Relaxed structures from a DFT study of one Na atom on free-standing monolayer 1H-MoS2 with a vacancy of one Mo and three of its S neighbours (cut from the upper face)

They can include metastable forms and reference structures, such as a clean host or a free molecule. Learned potentials proposed many of the starting structures, and made any amorphous part.

A slab (Mo26NaS51, net moment 1 μB), relaxed in r2SCAN+rVV10:
78
Lattice="14.2758 8.2421 0 -14.2758 8.2421 0 0 0 17" pbc="T T F"
S -1.618 4.596 6.01
S 1.626 4.602 6.031
S 9.504 7.337 6.027
S 11.088 10.081 5.981
S -4.783 4.572 6.104
S 4.765 4.572 6.098
S -9.558 7.304 6.121
S -6.359 7.317 6.119
S -3.188 7.328 6.093
S -0.001 7.342 6.074
S 3.183 7.34 6.096
S 6.337 7.333 6.094
S -11.094 9.999 6.093
S -7.935 10.068 6.111
S -4.764 10.063 6.107
S -1.59 10.072 6.107
S 1.586 10.079 6.105
S 4.754 10.091 6.116
S 7.922 10.086 6.106
S -6.339 12.816 6.093
S -3.132 12.793 6.074
S 0.042 12.831 6.089
S 6.318 12.827 6.138
S 3.142 12.872 6.131
S 0.068 1.662 6.309
S -1.272 15.658 6.584
Mo -1.577 2.754 7.478
Mo 1.577 2.81 7.543
Mo 11.104 8.246 7.501
Mo -3.173 5.485 7.636
Mo 0 5.48 7.594
Mo 3.175 5.504 7.646
Mo 6.35 5.501 7.647
Mo -1.592 8.232 7.645
Mo 1.586 8.238 7.648
Mo 7.937 8.239 7.641
Mo 9.544 10.971 7.637
Mo -4.726 13.748 7.621
Mo -1.584 13.672 7.627
Mo 4.755 2.748 7.658
Mo -6.352 5.487 7.679
Mo -11.104 8.233 7.689
Mo -7.939 8.241 7.672
Mo -4.763 8.234 7.667
Mo 4.76 8.249 7.663
Mo -6.342 10.987 7.661
Mo -3.181 10.978 7.667
Mo -0.003 10.982 7.665
Mo 3.16 10.999 7.668
Mo 6.343 10.989 7.678
Mo 1.532 13.739 7.689
Mo 4.725 13.745 7.694
S -13.039 7.533 8.779
S -2.999 1.747 9.119
S -1.549 4.496 9.128
S 9.605 7.349 9.144
S 3.071 1.88 9.193
S -4.734 4.551 9.205
S 1.541 4.561 9.169
S 4.76 4.586 9.204
S 7.958 4.602 9.189
S -9.539 7.349 9.242
S -6.345 7.323 9.229
S -3.164 7.301 9.208
S -0.006 7.291 9.179
S 3.168 7.322 9.212
S 6.361 7.329 9.209
S -7.938 10.085 9.217
S -4.763 10.068 9.224
S -1.589 10.054 9.214
S 1.577 10.059 9.214
S 4.75 10.076 9.228
S 7.965 10.06 9.205
S -3.174 12.846 9.207
S -0.048 12.839 9.241
S 3.092 12.838 9.233
S 6.335 12.816 9.238
Na -11.56 8.021 11.019

A slab (Mo26NaS51, net moment 1 μB), relaxed in r2SCAN+rVV10:
78
Lattice="14.2758 8.2421 0 -14.2758 8.2421 0 0 0 17" pbc="T T F"
Na -13.109 7.567 6.419
S -3.212 1.855 7.292
S -1.618 4.596 7.336
S 9.487 7.345 7.335
S -4.785 4.582 7.429
S 1.624 4.578 7.371
S 4.753 4.564 7.417
S -6.361 7.317 7.441
S -3.186 7.334 7.411
S 0.001 7.334 7.4
S 3.18 7.337 7.419
S 6.331 7.334 7.411
S -11.12 9.968 7.419
S -7.939 10.062 7.423
S -4.764 10.062 7.419
S -1.577 10.085 7.418
S 1.593 10.087 7.423
S 4.759 10.092 7.441
S 7.915 10.095 7.429
S -6.351 12.816 7.4
S -3.153 12.789 7.371
S 0.083 12.887 7.419
S -7.952 4.591 7.472
S -9.568 7.295 7.46
S 3.174 12.881 7.461
S 0.064 1.628 7.712
S -1.377 15.614 7.713
Mo -1.609 2.749 8.803
Mo 11.09 8.261 8.803
Mo 1.608 2.796 8.91
Mo 0 5.469 8.925
Mo 9.539 5.508 8.925
Mo -1.617 13.693 8.91
Mo -4.738 2.735 8.959
Mo -9.535 5.505 9.037
Mo -6.348 5.493 9.008
Mo -3.171 5.493 8.958
Mo 3.17 5.5 8.972
Mo 6.344 5.497 8.96
Mo -11.12 8.21 9.05
Mo -7.942 8.243 8.993
Mo -4.763 8.239 8.984
Mo -1.589 8.242 8.96
Mo 1.586 8.243 8.968
Mo 4.759 8.247 8.984
Mo 7.933 8.242 8.957
Mo -9.527 10.975 8.974
Mo -6.346 10.989 8.968
Mo -3.178 10.989 8.972
Mo 0.008 11.005 8.974
Mo 3.167 10.998 8.993
Mo 6.344 10.993 9.008
Mo 1.605 13.767 9.049
S -13.014 7.513 10.153
S -3.015 1.741 10.443
S 3.09 1.865 10.539
S -1.56 4.493 10.452
S -4.729 4.558 10.53
S 1.549 4.566 10.51
S 4.761 4.573 10.52
S 7.953 4.601 10.499
S -3.162 7.314 10.525
S -0.008 7.296 10.499
S 3.167 7.325 10.533
S 6.36 7.323 10.525
S 9.604 7.347 10.451
S -7.937 10.087 10.531
S -4.76 10.079 10.533
S -1.581 10.074 10.52
S 1.572 10.072 10.532
S 7.964 10.059 10.53
S -3.18 12.859 10.51
S -0.07 12.874 10.54
S -7.926 4.576 10.578
S -6.345 7.333 10.553
S -9.541 7.367 10.581
S 4.753 10.07 10.553
S 3.125 12.821 10.581

A slab (Mo26NaS51, net moment 1 μB), relaxed in r2SCAN+rVV10:
78
Lattice="14.2758 8.2421 0 -14.2758 8.2421 0 0 0 17" pbc="T T F"
Na -1.357 2.665 5.912
S 11.095 10.053 7.843
S -4.781 4.565 7.945
S -1.602 4.63 7.854
S 1.641 4.587 7.88
S 4.773 4.571 7.941
S -3.186 7.332 7.943
S 0.011 7.349 7.925
S 3.188 7.335 7.947
S 6.336 7.328 7.948
S 9.49 7.319 7.88
S -11.083 10.019 7.905
S -7.922 10.062 7.948
S -6.339 12.81 7.944
S -3.131 12.79 7.931
S 0.037 12.827 7.933
S 0.077 1.729 8.003
S -9.553 7.312 7.955
S -6.352 7.313 7.959
S -4.758 10.061 7.956
S -1.585 10.069 7.959
S 1.593 10.077 7.956
S 4.758 10.086 7.966
S 7.917 10.078 7.957
S 6.314 12.828 7.983
S 3.139 12.864 7.976
S -1.293 15.669 8.441
Mo -1.55 2.776 9.321
Mo 1.597 2.781 9.389
Mo 0.015 5.48 9.436
Mo 11.082 8.198 9.367
Mo -6.349 5.485 9.519
Mo -3.17 5.482 9.476
Mo 3.179 5.492 9.49
Mo 6.35 5.493 9.498
Mo -7.937 8.235 9.506
Mo -4.762 8.23 9.513
Mo -1.585 8.229 9.495
Mo 1.594 8.237 9.5
Mo 4.762 8.244 9.515
Mo 7.933 8.232 9.497
Mo -11.107 8.257 9.511
Mo -9.517 10.981 9.488
Mo -6.341 10.98 9.506
Mo -3.177 10.973 9.519
Mo 0.003 10.98 9.514
Mo 3.168 10.995 9.516
Mo 6.343 10.99 9.526
Mo 9.545 10.966 9.476
Mo -4.733 13.739 9.477
Mo -1.579 13.669 9.48
Mo 1.533 13.734 9.533
Mo 4.719 13.758 9.533
S -13.097 7.594 10.388
S -2.985 1.746 10.945
S 3.08 1.861 11.026
S -4.731 4.544 11.045
S -1.534 4.501 10.975
S 1.548 4.54 11.008
S 4.76 4.567 11.049
S 0.004 7.287 11.029
S 9.586 7.329 11.016
S -6.324 12.829 11.043
S -7.947 4.586 11.079
S -6.351 7.317 11.072
S -3.163 7.295 11.053
S 3.172 7.311 11.062
S 6.357 7.321 11.063
S -9.568 7.378 11.075
S -7.941 10.073 11.055
S -4.763 10.062 11.073
S -1.583 10.051 11.065
S 1.587 10.06 11.064
S 4.756 10.076 11.079
S 7.969 10.063 11.053
S -3.172 12.841 11.059
S -0.04 12.843 11.088
S 3.096 12.845 11.078

A slab (Mo26NaS51, net moment 1 μB), relaxed in r2SCAN+rVV10:
78
Lattice="14.2758 8.2421 0 -14.2758 8.2421 0 0 0 17" pbc="T T F"
Na -1.278 0.941 5.995
S -3.185 1.838 7.748
S -1.602 4.609 7.79
S 1.629 4.561 7.846
S 9.461 7.32 7.755
S -11.091 10.038 7.846
S -6.365 12.803 7.834
S -3.169 12.758 7.787
S 0.054 12.829 7.817
S -7.959 4.6 7.898
S -4.779 4.59 7.868
S 4.758 4.581 7.872
S -9.577 7.332 7.891
S -6.363 7.321 7.879
S -3.185 7.333 7.862
S 0.008 7.327 7.859
S 3.181 7.332 7.872
S 6.332 7.336 7.856
S -7.934 10.067 7.869
S -4.766 10.054 7.86
S -1.579 10.064 7.854
S 1.597 10.071 7.863
S 4.762 10.086 7.875
S 7.921 10.097 7.859
S 3.162 12.857 7.87
S -1.503 15.527 7.897
S 0.067 1.543 8.335
Mo 11.081 8.18 9.216
Mo -1.569 2.792 9.276
Mo -4.746 13.736 9.344
Mo -1.628 13.702 9.29
Mo -4.733 2.737 9.386
Mo 1.655 2.78 9.399
Mo 4.765 2.75 9.427
Mo -6.353 5.496 9.44
Mo -3.171 5.496 9.409
Mo 0.005 5.47 9.391
Mo 3.179 5.506 9.434
Mo 6.352 5.501 9.408
Mo -7.944 8.244 9.43
Mo -4.767 8.237 9.429
Mo -1.589 8.237 9.412
Mo 1.591 8.242 9.421
Mo 7.943 8.242 9.39
Mo -11.132 8.292 9.448
Mo 4.764 8.251 9.429
Mo -6.342 10.987 9.412
Mo -3.176 10.982 9.404
Mo 0.001 10.993 9.4
Mo 3.17 10.997 9.422
Mo 6.345 10.997 9.436
Mo 1.569 13.735 9.425
Mo 4.715 13.76 9.448
S 1.143 15.791 10.3
S 11.264 9.946 10.845
S -1.564 4.515 10.927
S 7.963 4.598 10.94
S 9.611 7.318 10.889
S -3.168 12.874 10.919
S -0.084 12.89 10.932
S 3.136 1.856 11.005
S -4.737 4.55 10.966
S -7.951 4.589 10.995
S 1.564 4.572 10.977
S 4.777 4.588 10.979
S -6.355 7.328 10.993
S -3.169 7.316 10.976
S -0.003 7.303 10.957
S 3.177 7.336 10.988
S 6.374 7.333 10.968
S -9.581 7.381 10.992
S -7.922 10.082 10.977
S -4.754 10.081 10.976
S -1.581 10.078 10.962
S 1.575 10.083 10.97
S 4.758 10.082 10.989
S 7.973 10.067 10.959
S 3.095 12.84 10.99

A slab (Mo26NaS51, net moment 1 μB), relaxed in r2SCAN+rVV10:
78
Lattice="14.2758 8.2421 0 -14.2758 8.2421 0 0 0 17" pbc="T T F"
S -1.629 4.617 6.443
S 11.097 10.052 6.438
S 1.619 4.62 6.455
S 4.756 4.554 6.544
S 3.181 7.335 6.548
S 9.49 7.315 6.486
S -0.01 7.356 6.516
S -11.11 9.97 6.518
S -3.138 12.783 6.538
S 0.03 12.817 6.548
S 0.048 1.744 6.566
S -4.79 4.547 6.567
S -9.566 7.285 6.574
S -6.368 7.295 6.58
S -3.204 7.318 6.55
S 6.33 7.319 6.556
S -7.951 10.048 6.563
S -4.778 10.048 6.566
S -1.602 10.065 6.565
S 1.582 10.074 6.563
S 4.755 10.08 6.58
S 7.924 10.072 6.576
S -6.352 12.797 6.551
S 6.311 12.812 6.606
S 3.129 12.856 6.597
S -1.259 15.666 7.065
Mo -1.536 2.771 7.89
Mo 1.534 2.805 7.934
Mo -0.007 5.488 8.023
Mo 11.099 8.196 7.959
Mo 4.723 2.727 8.096
Mo -6.356 5.469 8.144
Mo -3.179 5.47 8.089
Mo 3.166 5.488 8.087
Mo 6.335 5.48 8.104
Mo -11.116 8.209 8.143
Mo -7.957 8.22 8.125
Mo -4.777 8.219 8.126
Mo -1.602 8.223 8.098
Mo 1.58 8.23 8.1
Mo 4.754 8.235 8.123
Mo 7.931 8.222 8.106
Mo 9.558 10.948 8.097
Mo -6.361 10.969 8.116
Mo -3.193 10.965 8.127
Mo -0.012 10.969 8.124
Mo 3.157 10.984 8.13
Mo 6.342 10.976 8.147
Mo -4.74 13.729 8.081
Mo -1.586 13.661 8.092
Mo 1.517 13.716 8.159
Mo 4.712 13.738 8.157
S -13.075 7.548 9.133
S -2.933 1.717 9.56
S 3.005 1.854 9.615
S -1.531 4.492 9.57
S 1.517 4.54 9.592
S -0.012 7.283 9.626
S 9.594 7.324 9.611
S -6.336 12.821 9.647
S -4.73 4.529 9.665
S 4.737 4.557 9.651
S -6.362 7.309 9.689
S -3.173 7.287 9.662
S 3.157 7.301 9.662
S 6.35 7.308 9.668
S -9.571 7.354 9.701
S -1.601 10.04 9.672
S 1.572 10.045 9.672
S 7.973 10.044 9.669
S -7.971 10.067 9.665
S -4.781 10.054 9.682
S 4.746 10.06 9.692
S -3.185 12.831 9.666
S -0.06 12.82 9.706
S 3.085 12.822 9.698
S 6.324 12.809 9.704
Na 0.046 1.606 10.562

A slab (Mo26NaS51, net moment 1 μB), relaxed in r2SCAN+rVV10:
78
Lattice="14.2758 8.2421 0 -14.2758 8.2421 0 0 0 17" pbc="T T F"
S -3.158 1.846 6.439
S 9.461 7.341 6.443
S -1.591 4.605 6.486
S 1.635 4.566 6.538
S 7.899 4.57 6.516
S -11.086 10.048 6.548
S -4.763 10.059 6.548
S -1.568 10.085 6.544
S -3.193 12.769 6.455
S 0.085 12.876 6.518
S -7.942 4.611 6.606
S -4.762 4.583 6.576
S 4.757 4.595 6.565
S -9.57 7.344 6.597
S -6.353 7.324 6.58
S -3.174 7.34 6.556
S 0.015 7.342 6.551
S 3.184 7.353 6.566
S 6.335 7.356 6.551
S -7.934 10.075 6.563
S 1.598 10.101 6.563
S 4.773 10.107 6.58
S 7.942 10.114 6.567
S 3.182 12.881 6.574
S -1.488 15.568 6.567
S 0.078 1.498 7.064
Mo 11.106 8.184 7.89
Mo -1.663 13.75 7.936
Mo -1.549 2.773 7.96
Mo 9.519 5.502 8.023
Mo -4.704 2.73 8.097
Mo 1.651 2.783 8.092
Mo 4.769 2.766 8.124
Mo -6.336 5.502 8.147
Mo -3.156 5.502 8.106
Mo 0.014 5.48 8.081
Mo 3.182 5.522 8.127
Mo 6.352 5.515 8.098
Mo -4.756 8.247 8.123
Mo -7.935 8.255 8.13
Mo -1.58 8.255 8.104
Mo 1.594 8.264 8.116
Mo 4.768 8.267 8.126
Mo 7.947 8.257 8.089
Mo -6.339 10.998 8.1
Mo -3.171 10.996 8.087
Mo -0.001 11.027 8.096
Mo 3.177 11.02 8.124
Mo 6.36 11.01 8.144
Mo 1.606 13.761 8.143
Mo -9.543 5.532 8.157
Mo -11.121 8.31 8.159
S 1.199 15.789 9.132
S -1.547 4.512 9.611
S 7.961 4.609 9.626
S 0.003 7.316 9.647
S 9.618 7.319 9.57
S 11.321 9.921 9.56
S -3.175 12.897 9.593
S -0.104 12.951 9.615
S 3.142 1.881 9.706
S -7.932 4.601 9.704
S -4.713 4.555 9.669
S 1.57 4.583 9.666
S 4.779 4.606 9.672
S -6.341 7.341 9.692
S -3.155 7.328 9.669
S 6.377 7.344 9.662
S -9.564 7.399 9.698
S 3.177 7.353 9.682
S -7.915 10.098 9.672
S -4.746 10.097 9.662
S -1.579 10.1 9.651
S 1.571 10.109 9.665
S 4.764 10.095 9.689
S 7.987 10.072 9.665
S 3.12 12.851 9.701
Na -1.374 15.644 10.561
